Relaxed surfaces of Er3Pt2 (P-3m1)

Miller indices refer to the conventional cell with roughly a = 4.8 Å, c = 5.9 Å. A slab's termination, or an adsorbate's site, needn't be the most stable one. Unless it was free, the lattice is the bulk crystal's, which may come from another functional.

A (0001) slab (6 Er and 4 Pt atoms), relaxed in RPBE:
10
Lattice="4.8722 0 0 -2.4361 4.2194 0 0 0 25.364" pbc="T T F"
Er 0 2.813 7.721
Pt 2.436 1.406 8.701
Er 0 0 9.681
Pt 0 2.813 10.694
Er 2.436 1.406 11.675
Er 0 2.813 13.689
Pt 2.436 1.406 14.67
Er 0 0 15.683
Pt 0 2.813 16.663
Er 2.436 1.406 17.643

A (0001) slab with H added as an adsorbate (18 Er, 1 H and 12 Pt atoms), relaxed in RPBE with the first 18 atoms held:
31
Lattice="0 8.4388 0 -7.3082 4.2194 0 0 0 25.364" pbc="T T F"
Er -4.872 2.813 6.471
Er 0 2.813 6.471
Er -2.436 7.032 6.471
Pt -2.436 1.406 7.451
Pt -4.872 5.626 7.451
Pt 0 5.626 7.451
Er 0 0 8.431
Er -2.436 4.219 8.431
Er -4.872 8.439 8.431
Pt -4.872 2.813 9.444
Pt 0 2.813 9.444
Pt -2.436 7.032 9.444
Er -2.436 1.406 10.425
Er -4.872 5.626 10.425
Er 0 5.626 10.425
Er -4.872 2.813 12.439
Er 0 2.813 12.439
Er -2.436 7.032 12.439
Pt -2.419 1.396 13.43
Pt -4.889 5.616 13.43
Pt 0 5.646 13.43
Er 0 0 14.439
Er -2.436 4.219 14.468
Er -4.872 8.439 14.468
Pt -4.749 2.742 15.362
Pt 0 2.955 15.362
Pt -2.559 6.962 15.362
Er -2.271 1.311 16.396
Er -5.037 5.531 16.396
Er 0 5.817 16.396
H 0 0 16.701

A (0001) slab with H added as an adsorbate (18 Er, 1 H and 12 Pt atoms), relaxed in RPBE with the first 18 atoms held:
31
Lattice="0 8.4388 0 -7.3082 4.2194 0 0 0 25.364" pbc="T T F"
Er -4.872 2.813 6.471
Er 0 2.813 6.471
Er -2.436 7.032 6.471
Pt -2.436 1.406 7.451
Pt -4.872 5.626 7.451
Pt 0 5.626 7.451
Er 0 0 8.431
Er -2.436 4.219 8.431
Er -4.872 8.439 8.431
Pt -4.872 2.813 9.444
Pt 0 2.813 9.444
Pt -2.436 7.032 9.444
Er -2.436 1.406 10.425
Er -4.872 5.626 10.425
Er 0 5.626 10.425
Er -4.872 2.813 12.439
Er 0 2.813 12.439
Er -2.436 7.032 12.439
Pt -2.444 1.411 13.427
Pt -4.873 5.617 13.424
Pt -7.3 9.851 13.424
Er -2.441 4.208 14.402
Er -4.865 8.448 14.402
Er -7.303 4.216 14.479
Pt -0.007 2.811 15.4
Pt -2.438 7.039 15.4
Pt -4.843 2.796 15.519
Er -2.439 1.408 16.409
Er -0.047 5.549 16.393
Er -4.829 5.705 16.393
H -6.11 3.527 16.514

A (0001) slab with N added as an adsorbate (18 Er, 1 N and 12 Pt atoms), relaxed in RPBE with the first 18 atoms held:
31
Lattice="0 8.4388 0 -7.3082 4.2194 0 0 0 25.364" pbc="T T F"
Er -4.872 2.813 6.471
Er 0 2.813 6.471
Er -2.436 7.032 6.471
Pt -2.436 1.406 7.451
Pt -4.872 5.626 7.451
Pt 0 5.626 7.451
Er 0 0 8.431
Er -2.436 4.219 8.431
Er -4.872 8.439 8.431
Pt -4.872 2.813 9.444
Pt 0 2.813 9.444
Pt -2.436 7.032 9.444
Er -2.436 1.406 10.425
Er -4.872 5.626 10.425
Er 0 5.626 10.425
Er -4.872 2.813 12.439
Er 0 2.813 12.439
Er -2.436 7.032 12.439
Pt -2.482 1.433 13.428
Pt -4.863 5.629 13.373
Pt -7.307 9.836 13.373
Er -7.286 4.206 14.417
Er -2.406 4.272 14.484
Er -4.903 8.386 14.484
Pt -4.6 2.656 15.32
Pt -0.04 2.857 15.386
Pt -2.494 7.045 15.386
Er -2.344 1.353 16.373
N -6.272 3.621 16.36
Er -5.131 5.487 16.491
Er -0.009 5.919 16.491

A (0001) slab with N added as an adsorbate (18 Er, 1 N and 12 Pt atoms), relaxed in RPBE with the first 18 atoms held:
31
Lattice="0 8.4388 0 -7.3082 4.2194 0 0 0 25.364" pbc="T T F"
Er -4.872 2.813 6.471
Er 0 2.813 6.471
Er -2.436 7.032 6.471
Pt -2.436 1.406 7.451
Pt -4.872 5.626 7.451
Pt 0 5.626 7.451
Er 0 0 8.431
Er -2.436 4.219 8.431
Er -4.872 8.439 8.431
Pt -4.872 2.813 9.444
Pt 0 2.813 9.444
Pt -2.436 7.032 9.444
Er -2.436 1.406 10.425
Er -4.872 5.626 10.425
Er 0 5.626 10.425
Er -4.872 2.813 12.439
Er 0 2.813 12.439
Er -2.436 7.032 12.439
Pt -4.903 5.643 13.369
Pt -2.436 9.81 13.369
Pt -7.278 9.863 13.369
Er -2.436 4.219 14.173
Er 0 0 14.71
Er -4.872 8.439 14.71
Pt -4.825 2.84 15.27
Pt -0.047 2.84 15.27
Pt -2.436 6.978 15.27
Er -2.436 2.186 16.786
Er -4.197 5.236 16.786
Er -0.675 5.236 16.786
N -2.436 4.219 17.482

A (0001) slab (18 Er and 12 Pt atoms), relaxed in RPBE with the first 18 atoms held:
30
Lattice="0 8.4388 0 -7.3082 4.2194 0 0 0 25.364" pbc="T T F"
Er -4.872 2.813 6.471
Er 0 2.813 6.471
Er -2.436 7.032 6.471
Pt -2.436 1.406 7.451
Pt -4.872 5.626 7.451
Pt 0 5.626 7.451
Er 0 0 8.431
Er -2.436 4.219 8.431
Er -4.872 8.439 8.431
Pt -4.872 2.813 9.444
Pt 0 2.813 9.444
Pt -2.436 7.032 9.444
Er -2.436 1.406 10.425
Er -4.872 5.626 10.425
Er 0 5.626 10.425
Er -4.872 2.813 12.439
Er 0 2.813 12.439
Er -2.436 7.032 12.439
Pt -2.436 1.408 13.421
Pt -4.871 5.625 13.421
Pt -0.001 5.625 13.421
Er 0 0 14.433
Er -2.436 4.219 14.43
Er -4.872 8.439 14.433
Pt -7.306 7.031 15.416
Pt -2.436 7.035 15.416
Pt -4.874 11.251 15.416
Er -2.436 1.408 16.392
Er -4.87 5.625 16.392
Er -0.002 5.625 16.392
